Relaxed crystal structures

K2Se (Fm-3m), relaxed in r2SCAN+rVV10:
{"group": "Fm-3m", "cell": {"a": 7.628}, "sites": [["K", "8c", 0.25, 0.25, 0.25], ["Se", "4a", 0, 0, 0]]}

KZnBi (P63/mmc), relaxed in r2SCAN+rVV10:
{"group": "P6_3/mmc", "cell": {"a": 4.646, "c": 10.464}, "sites": [["K", "2a", 0, 0, 0], ["Zn", "2d", "1/3", "2/3", 0.75], ["Bi", "2c", "1/3", "2/3", 0.25]]}

KMgBi (P4/nmm), relaxed in r2SCAN+rVV10:
{"group": "P4/nmm", "origin": 2, "cell": {"a": 4.87, "c": 8.343}, "sites": [["K", "2c", 0.25, 0.25, 0.6495], ["Mg", "2a", 0.75, 0.25, 0], ["Bi", "2c", 0.25, 0.25, 0.2066]]}

KBeBi (P63/mmc), relaxed in r2SCAN+rVV10:
{"group": "P6_3/mmc", "cell": {"a": 4.318, "c": 10.771}, "sites": [["K", "2a", 0, 0, 0], ["Be", "2d", "1/3", "2/3", 0.75], ["Bi", "2c", "1/3", "2/3", 0.25]]}

KGaGe (P63/mmc), relaxed in r2SCAN+rVV10:
{"group": "P6_3/mmc", "cell": {"a": 4.205, "c": 10.723}, "sites": [["K", "2a", 0, 0, 0], ["Ga", "2d", "1/3", "2/3", 0.75], ["Ge", "2c", "1/3", "2/3", 0.25]]}

K2BeGe3 (Imm2), relaxed in r2SCAN+rVV10:
{"group": "Imm2", "cell": {"a": 4.054, "b": 10.714, "c": 6.983}, "sites": [["K", "4d", 0, 0.2481, 0.326], ["Be", "2a", 0, 0, 0.007], ["Ge", "2b", 0, 0.5, 0.6389], ["Ge", "2b", 0, 0.5, 0.985], ["Ge", "2a", 0, 0, 0.6815]]}

KCuSe (P-6m2), relaxed in r2SCAN+rVV10:
{"group": "P-6m2", "cell": {"a": 4.132, "c": 4.793}, "sites": [["K", "1a", 0, 0, 0], ["Cu", "1d", "1/3", "2/3", 0.5], ["Se", "1f", "2/3", "1/3", 0.5]]}

KCuTe (P63/mmc), relaxed in r2SCAN+rVV10:
{"group": "P6_3/mmc", "cell": {"a": 4.424, "c": 9.889}, "sites": [["K", "2a", 0, 0, 0], ["Cu", "2d", "1/3", "2/3", 0.75], ["Te", "2c", "1/3", "2/3", 0.25]]}

K2Be2GeSe (Imm2), relaxed in r2SCAN+rVV10:
{"group": "Imm2", "cell": {"a": 3.939, "b": 10.391, "c": 6.774}, "sites": [["K", "4d", 0, 0.2528, 0.333], ["Be", "2a", 0, 0, 0.0182], ["Ge", "2b", 0, 0.5, 0.6638], ["Be", "2b", 0, 0.5, -0.0143], ["Se", "2a", 0, 0, 0.6682]]}
